Relaxed structures: P63/mmc Zr(10-10) on Ia-3 In2O3(100)

6 cells of Zr(10-10) on 1 of In2O3(100), with [1-210] along [001]; the film is strained by +4.5% and −1.3% in the plane and −1.6% along its normal. The learned potential PET-MAD placed the film on the substrate, for up to three pairs of terminations. DFT then relaxed up to 6 Å on each side of the interface, with the rest of the substrate held and the rest of the film rigid, and the same atoms of each slab alone.

The interface (In64O96Zr60), relaxed in r2SCAN+rVV10:
220
Lattice="10.1503 0 0 0 10.1503 0 0 0 48" pbc="T T F"
O 9.063 6.175 6.796
In 9.81 7.582 8.005
In 8.007 5.124 8.214
In 4.911 7.549 8.323
O 1.586 8.314 8.448
In 2.464 0.05 8.537
O 6.762 7.004 8.557
O 3.758 1.6 8.901
O 9.254 3.575 9.011
O 6.848 0.972 9.095
O 3.711 6.112 9.102
O 8.887 9.05 9.093
O 6.502 4.15 9.285
O 4.015 9.008 9.403
O 1.096 1.173 9.546
O 9.12 6.37 9.675
In 7.719 2.528 10.122
In 5.231 0.528 10.237
In 5.186 5.231 10.435
In 2.558 7.486 10.35
In 7.685 7.775 10.399
In 2.567 2.405 10.467
In 10.044 4.728 10.547
In 10.078 9.917 10.521
O 3.969 3.799 11.339
O 6.163 8.992 11.318
O 9.011 1.278 11.41
O 1.167 6.225 11.358
O 1.588 8.976 11.602
O 3.58 1.018 11.718
O 1.238 3.496 11.71
O 6.661 6.248 11.655
O 6.303 1.668 11.778
O 8.538 3.937 11.781
O 3.912 6.586 11.803
O 8.939 8.676 11.935
In 7.537 0.091 12.581
In 2.576 5.068 12.589
In 4.767 2.494 12.938
In 9.784 2.545 12.936
In 0.34 7.61 12.918
In 5.429 7.638 12.887
In 2.547 10.12 13.243
In 7.593 5.089 13.254
O 1.201 1.568 14.017
O 6.276 3.507 14.017
O 8.949 6.643 14.017
O 3.874 8.582 14.017
O 8.582 1.111 14.107
O 3.507 3.964 14.107
O 1.568 6.186 14.107
O 6.643 9.04 14.107
O 3.964 1.201 14.474
O 9.04 3.874 14.474
O 6.186 6.276 14.474
O 1.111 8.949 14.474
In 0 0.34 15.443
In 2.538 2.538 15.443
In 7.613 2.538 15.443
In 5.075 4.735 15.443
In 0 5.415 15.443
In 2.538 7.613 15.443
In 7.613 7.613 15.443
In 5.075 9.81 15.443
O 6.186 1.201 16.413
O 1.111 3.874 16.413
O 3.964 6.276 16.413
O 9.04 8.949 16.413
O 1.568 1.111 16.78
O 6.643 3.964 16.78
O 8.582 6.186 16.78
O 3.507 9.04 16.78
O 8.949 1.568 16.87
O 3.874 3.507 16.87
O 1.201 6.643 16.87
O 6.276 8.582 16.87
In 7.613 0 17.641
In 2.538 5.075 17.641
In 0.34 2.538 17.981
In 5.415 2.538 17.981
In 4.735 7.613 17.981
In 9.81 7.613 17.981
In 2.538 0 18.321
In 7.613 5.075 18.321
O 3.874 1.568 19.092
O 8.949 3.507 19.092
O 6.276 6.643 19.092
O 1.201 8.582 19.092
O 6.643 1.111 19.182
O 1.568 3.964 19.182
O 3.507 6.186 19.182
O 8.582 9.04 19.182
O 1.111 1.201 19.549
O 6.186 3.874 19.549
O 9.04 6.276 19.549
O 3.964 8.949 19.549
In 5.075 0.34 20.519
In 2.538 2.538 20.519
In 7.613 2.538 20.519
In 0 4.735 20.519
In 5.075 5.415 20.519
In 2.538 7.613 20.519
In 7.613 7.613 20.519
In 0 9.81 20.519
O 9.04 1.201 21.488
O 3.964 3.874 21.488
O 1.111 6.276 21.488
O 6.186 8.949 21.488
O 3.507 1.111 21.855
O 6.276 1.568 21.945
O 1.201 3.507 21.945
O 8.582 3.964 21.855
O 6.643 6.186 21.855
O 3.874 6.643 21.945
O 8.949 8.582 21.945
O 1.568 9.04 21.855
In 2.559 5.063 22.706
In 7.613 10.131 22.682
In 9.802 2.548 23.007
In 4.74 2.575 23.045
In 5.441 7.546 23.044
In 0.321 7.608 23.023
In 2.494 0.053 23.331
In 7.599 5.082 23.425
O 3.829 8.587 24.032
O 1.23 1.641 24.112
O 8.601 1.08 24.201
O 6.263 3.523 24.234
O 1.597 6.21 24.23
O 3.549 4.014 24.341
O 8.945 6.652 24.274
O 6.691 8.918 24.262
O 3.937 1.241 24.58
O 9.063 3.883 24.633
O 1.065 8.964 24.622
O 6.163 6.238 24.757
In 5.081 9.805 25.279
In 0.099 0.432 25.494
In 7.609 2.511 25.509
In 0.066 5.441 25.517
In 2.565 7.641 25.493
In 2.562 2.595 25.611
In 5.12 4.675 25.807
In 7.629 7.581 25.803
O 6.222 1.033 26.344
O 1.178 4.013 26.605
O 3.844 6.262 26.69
O 8.966 1.502 26.828
O 3.854 8.972 26.804
O 1.578 1.162 26.863
O 0.969 6.964 26.877
O 6.882 3.865 27.092
O 4.001 3.356 27.195
In 7.561 0.254 27.9
In 4.77 1.425 27.909
In 0.33 2.471 27.993
In 2.265 5.195 28.037
Zr 4.256 7.617 28.234
Zr 0.799 7.902 28.678
O 6.066 7.101 28.814
Zr 7.363 3.538 28.98
Zr 7.927 7.938 29.306
O 2.646 2.26 29.393
Zr 4.25 3.582 29.779
O 9.749 9.224 29.774
Zr 2.874 0.46 30.306
Zr 9.484 5.645 30.428
Zr 6.104 0.919 30.507
Zr 9.235 1.031 30.483
Zr 6.026 5.906 30.525
Zr 2.572 6.226 30.641
Zr 1.283 3.165 30.663
Zr 10.02 8.479 31.835
Zr 6.231 8.594 32.196
Zr 6.323 3.423 32.39
Zr 9.292 3.479 32.518
Zr 2.977 8.52 32.485
Zr 3.126 3.804 32.68
Zr 1.109 0.951 32.962
Zr 4.381 1.01 33.055
Zr 7.934 6.208 33.134
Zr 7.956 0.796 33.237
Zr 1.037 6.009 33.24
Zr 4.714 6.1 33.3
Zr 1.2 3.491 35.126
Zr 4.583 3.491 35.126
Zr 7.967 3.491 35.126
Zr 1.2 8.567 35.126
Zr 4.583 8.567 35.126
Zr 7.967 8.567 35.126
Zr 2.896 0.953 35.967
Zr 6.279 0.953 35.967
Zr 9.663 0.953 35.967
Zr 2.896 6.028 35.967
Zr 6.279 6.028 35.967
Zr 9.663 6.028 35.967
Zr 2.886 3.489 37.912
Zr 6.269 3.489 37.912
Zr 9.652 3.489 37.912
Zr 2.886 8.564 37.912
Zr 6.269 8.564 37.912
Zr 9.652 8.564 37.912
Zr 1.196 0.951 38.649
Zr 4.58 0.951 38.649
Zr 7.963 0.951 38.649
Zr 1.196 6.026 38.649
Zr 4.58 6.026 38.649
Zr 7.963 6.026 38.649
Zr 1.186 3.497 40.544
Zr 4.569 3.497 40.544
Zr 7.953 3.497 40.544
Zr 1.186 8.572 40.544
Zr 4.569 8.572 40.544
Zr 7.953 8.572 40.544
Zr 2.883 0.962 41.208
Zr 6.266 0.962 41.208
Zr 9.65 0.962 41.208
Zr 2.883 6.038 41.208
Zr 6.266 6.038 41.208
Zr 9.65 6.038 41.208

The strained slab of P63/mmc Zr(10-10) alone (Zr60), relaxed in r2SCAN+rVV10:
60
Lattice="10.1503 0 0 0 10.1503 0 0 0 25.6" pbc="T T F"
Zr 1.007 3.724 6.944
Zr 4.391 3.724 6.944
Zr 7.774 3.724 6.944
Zr 1.007 8.8 6.944
Zr 4.391 8.8 6.944
Zr 7.774 8.8 6.944
Zr 2.698 1.186 7.745
Zr 6.081 1.186 7.745
Zr 9.465 1.186 7.745
Zr 2.698 6.261 7.745
Zr 6.081 6.261 7.745
Zr 9.465 6.261 7.745
Zr 2.701 3.724 9.652
Zr 6.084 3.724 9.652
Zr 9.467 3.724 9.652
Zr 2.701 8.799 9.652
Zr 6.084 8.799 9.652
Zr 9.467 8.799 9.652
Zr 1.01 1.186 10.437
Zr 4.394 1.186 10.437
Zr 7.777 1.186 10.437
Zr 1.01 6.261 10.437
Zr 4.394 6.261 10.437
Zr 7.777 6.261 10.437
Zr 1.009 3.724 12.38
Zr 4.393 3.724 12.38
Zr 7.776 3.724 12.38
Zr 1.009 8.799 12.38
Zr 4.393 8.799 12.38
Zr 7.776 8.799 12.38
Zr 2.705 1.186 13.221
Zr 6.089 1.186 13.221
Zr 9.472 1.186 13.221
Zr 2.705 6.261 13.221
Zr 6.089 6.261 13.221
Zr 9.472 6.261 13.221
Zr 2.695 3.722 15.166
Zr 6.078 3.722 15.166
Zr 9.462 3.722 15.166
Zr 2.695 8.797 15.166
Zr 6.078 8.797 15.166
Zr 9.462 8.797 15.166
Zr 1.006 1.183 15.903
Zr 4.389 1.183 15.903
Zr 7.772 1.183 15.903
Zr 1.006 6.258 15.903
Zr 4.389 6.258 15.903
Zr 7.772 6.258 15.903
Zr 0.995 3.729 17.799
Zr 4.379 3.729 17.799
Zr 7.762 3.729 17.799
Zr 0.995 8.804 17.799
Zr 4.379 8.804 17.799
Zr 7.762 8.804 17.799
Zr 2.692 1.195 18.462
Zr 6.075 1.195 18.462
Zr 9.459 1.195 18.462
Zr 2.692 6.27 18.462
Zr 6.075 6.27 18.462
Zr 9.459 6.27 18.462
